Relaxed structures: P-3m1 SiTe2(0001) on Pnnm CrB4(001)

9 cells of SiTe2(0001) on 4 of CrB4(001), with [2-1-10] along [210]; the film is strained by −4.0% and −4.3% in the plane and +3.8% along its normal. The learned potential PET-MAD placed the film on the substrate, for up to three pairs of terminations. DFT then relaxed up to 6 Å on each side of the interface, with the rest of the substrate held and the rest of the film rigid, and the same atoms of each slab alone.

The interface (112 B, 28 Cr, 18 Si and 36 Te atoms), relaxed in r2SCAN+rVV10:
194
Lattice="9.4122 5.4516 0 -9.4122 5.4516 0 0 0 34.56" pbc="T T F"
B -0.994 1.749 6.731
B -3.705 3.704 6.728
B 1.001 3.704 6.728
B 5.707 3.704 6.728
B -5.7 7.2 6.731
B -0.994 7.2 6.731
B 3.712 7.2 6.731
B 1.001 9.155 6.728
Cr 0.002 0 6.753
B 0.652 2.087 6.806
B -5.357 3.367 6.809
B -0.65 3.367 6.809
B 4.056 3.367 6.809
Cr -4.705 5.452 6.753
Cr 0.002 5.452 6.753
Cr 4.708 5.452 6.753
B -4.054 7.538 6.806
B 0.652 7.538 6.806
B 5.358 7.538 6.806
B -0.65 8.819 6.809
B 1.283 0.981 8.007
B -5.988 4.471 8.007
B -1.282 4.471 8.007
B 3.424 4.471 8.007
B -7.791 4.74 7.979
B -3.085 4.74 7.979
B 1.622 4.74 7.979
B 6.328 4.74 7.979
B -6.33 6.162 7.972
B -1.624 6.162 7.972
B 3.082 6.162 7.972
B 7.789 6.162 7.972
B -3.423 6.433 8.007
B 1.283 6.433 8.007
B 5.989 6.433 8.007
B -1.282 9.923 8.007
Cr -2.351 2.726 8.06
Cr 2.355 2.726 8.06
Cr -2.351 8.177 8.06
Cr 2.355 8.177 8.06
Cr 0.001 0.001 9.467
B -1.078 1.735 9.453
B 0.756 2.022 9.452
B -5.462 3.431 9.452
B -0.756 3.431 9.452
B 3.95 3.431 9.452
B -3.627 3.717 9.452
B 1.079 3.717 9.452
B 5.785 3.717 9.452
Cr -4.705 5.452 9.467
Cr 0.001 5.452 9.467
Cr 4.708 5.452 9.467
B -5.784 7.187 9.453
B -1.078 7.187 9.453
B 3.628 7.187 9.453
B -3.95 7.473 9.452
B 0.756 7.473 9.452
B 5.462 7.473 9.452
B -0.756 8.882 9.452
B 1.079 9.169 9.452
B 1.292 0.982 10.859
Cr -2.353 2.726 10.859
Cr 2.353 2.726 10.859
B -5.998 4.47 10.859
B -1.292 4.47 10.859
B 3.414 4.47 10.859
B -7.827 4.734 10.859
B -3.121 4.734 10.859
B 1.585 4.734 10.859
B 6.291 4.734 10.859
B -6.291 6.169 10.859
B -1.585 6.169 10.859
B 3.121 6.169 10.859
B 7.827 6.169 10.859
B -3.414 6.434 10.859
B 1.292 6.434 10.859
B 5.998 6.434 10.859
Cr -2.353 8.177 10.859
Cr 2.353 8.177 10.859
B -1.292 9.921 10.859
B -1.044 1.74 12.263
B 0.787 2.004 12.285
B -5.495 3.447 12.291
B -0.751 3.447 12.265
B 3.922 3.451 12.282
B -3.664 3.71 12.26
B 1.088 3.72 12.3
B 5.749 3.707 12.251
Cr -4.724 5.448 12.273
Cr 0.018 5.449 12.279
Cr -9.398 5.455 12.279
Cr 4.69 5.455 12.266
B -5.784 7.183 12.29
B -1.037 7.196 12.263
B 3.618 7.184 12.305
B -3.956 7.459 12.257
B 0.792 7.45 12.311
B 5.457 7.459 12.264
B -0.752 8.892 12.266
B 1.078 9.166 12.314
B 6.307 4.73 13.64
Cr -2.355 8.173 13.582
Cr -2.362 2.729 13.652
Cr 2.367 2.724 13.749
B -1.309 4.492 13.666
B -3.107 4.752 13.677
B 7.809 6.14 13.674
B -1.58 6.181 13.659
B -3.405 6.434 13.651
B 6.016 6.412 13.67
B -1.286 9.902 13.656
B 1.294 0.977 13.758
B -5.995 4.471 13.765
B 3.433 4.488 13.771
B 1.603 4.744 13.796
B -7.821 4.751 13.823
B -6.297 6.148 13.809
B 3.117 6.169 13.799
B 1.272 6.421 13.822
Cr 2.339 8.179 13.768
B -0.709 3.373 14.887
B -3.972 7.521 14.938
B 5.412 7.517 14.914
B -1.056 1.765 14.964
B 0.648 2.067 14.964
B -5.359 3.385 14.986
B 4.106 3.371 14.981
B -3.659 3.682 14.98
B 5.817 3.703 15.039
Cr 4.818 5.454 15.007
B -5.64 7.219 15.03
B 0.981 3.679 15.073
Cr -4.601 5.445 15.064
Cr -0.097 5.418 15.06
Cr 9.32 5.471 15.074
B -1.156 7.194 15.102
B 0.602 7.494 15.136
B -0.844 8.873 15.053
B 0.907 9.142 15.059
B 3.708 7.192 15.152
Te 7.194 4.637 16.661
Te -2.354 6.053 16.657
Te 3.748 6.197 17.299
Te -2.359 2.628 17.396
Te 0.851 0.846 17.478
Te 0.86 4.428 17.468
Te -5.453 4.816 17.565
Te 0.683 8.042 17.592
Te 4.377 2.952 18.178
Si -4.511 2.647 18.918
Si -1.338 0.84 19.186
Si -1.343 4.341 19.247
Si 1.684 9.896 19.187
Si 1.625 6.26 19.291
Si 1.859 2.652 19.544
Si -1.786 8.025 19.471
Si -4.593 6.324 19.758
Si 4.764 4.185 20.348
Te 2.88 8.07 20.662
Te -3.436 4.301 20.85
Te 5.948 6.313 20.808
Te -0.438 9.831 20.791
Te -0.447 2.564 20.921
Te -0.451 6.28 20.874
Te -6.755 6.127 21.082
Te 2.509 4.506 21.337
Te -3.47 7.891 21.683
Te 0.548 0.724 24.669
Te -2.59 2.541 24.669
Te 3.685 2.541 24.669
Te -5.727 4.358 24.669
Te 0.548 4.358 24.669
Te 6.823 4.358 24.669
Te -2.59 6.175 24.669
Te 3.685 6.175 24.669
Te 0.548 7.992 24.669
Si 1.595 2.55 26.345
Si -1.543 4.367 26.345
Si 4.732 4.367 26.345
Si -4.68 6.184 26.345
Si 1.595 6.184 26.345
Si 7.87 6.184 26.345
Si -1.543 8.001 26.345
Si 4.732 8.001 26.345
Si 1.595 9.818 26.345
Te -0.498 2.544 28.008
Te -3.635 4.361 28.008
Te 2.639 4.361 28.008
Te -6.773 6.178 28.008
Te -0.498 6.178 28.008
Te 5.777 6.178 28.008
Te -3.635 7.995 28.008
Te 2.639 7.995 28.008
Te -0.498 9.813 28.008

The strained slab of P-3m1 SiTe2(0001) alone (18 Si and 36 Te atoms), relaxed in r2SCAN+rVV10:
54
Lattice="9.4122 5.4516 0 -9.4122 5.4516 0 0 0 24" pbc="T T F"
Te 0.587 0.742 6.9
Te -2.55 2.56 6.9
Te 3.725 2.559 6.9
Te -5.688 4.377 6.9
Te 0.587 4.377 6.9
Te 6.862 4.377 6.9
Te -2.55 6.194 6.9
Te 3.725 6.194 6.9
Te 0.587 8.011 6.9
Si 1.655 2.559 8.537
Si -1.482 4.377 8.537
Si 4.793 4.377 8.537
Si -4.619 6.194 8.537
Si 1.656 6.194 8.537
Si 7.93 6.194 8.537
Si -1.482 8.011 8.537
Si 4.793 8.011 8.537
Si 1.656 9.828 8.537
Te -0.412 2.559 10.178
Te -3.55 4.377 10.178
Te 2.725 4.377 10.178
Te -6.687 6.194 10.178
Te -0.413 6.194 10.178
Te 5.862 6.194 10.178
Te -3.55 8.011 10.178
Te 2.725 8.011 10.178
Te -0.412 9.828 10.178
Te 0.608 0.748 13.72
Te -2.529 2.565 13.72
Te 3.745 2.565 13.72
Te -5.667 4.382 13.72
Te 0.608 4.382 13.72
Te 6.883 4.382 13.72
Te -2.529 6.199 13.72
Te 3.745 6.199 13.72
Te 0.608 8.016 13.72
Si 1.655 2.574 15.397
Si -1.483 4.391 15.397
Si 4.792 4.391 15.397
Si -4.62 6.208 15.397
Si 1.655 6.208 15.397
Si 7.93 6.208 15.397
Si -1.483 8.025 15.397
Si 4.792 8.025 15.397
Si 1.655 9.842 15.397
Te -0.438 2.568 17.06
Te -3.575 4.385 17.06
Te 2.7 4.385 17.06
Te -6.713 6.202 17.06
Te -0.438 6.202 17.06
Te 5.837 6.202 17.06
Te -3.575 8.019 17.06
Te 2.7 8.019 17.06
Te -0.438 9.837 17.06
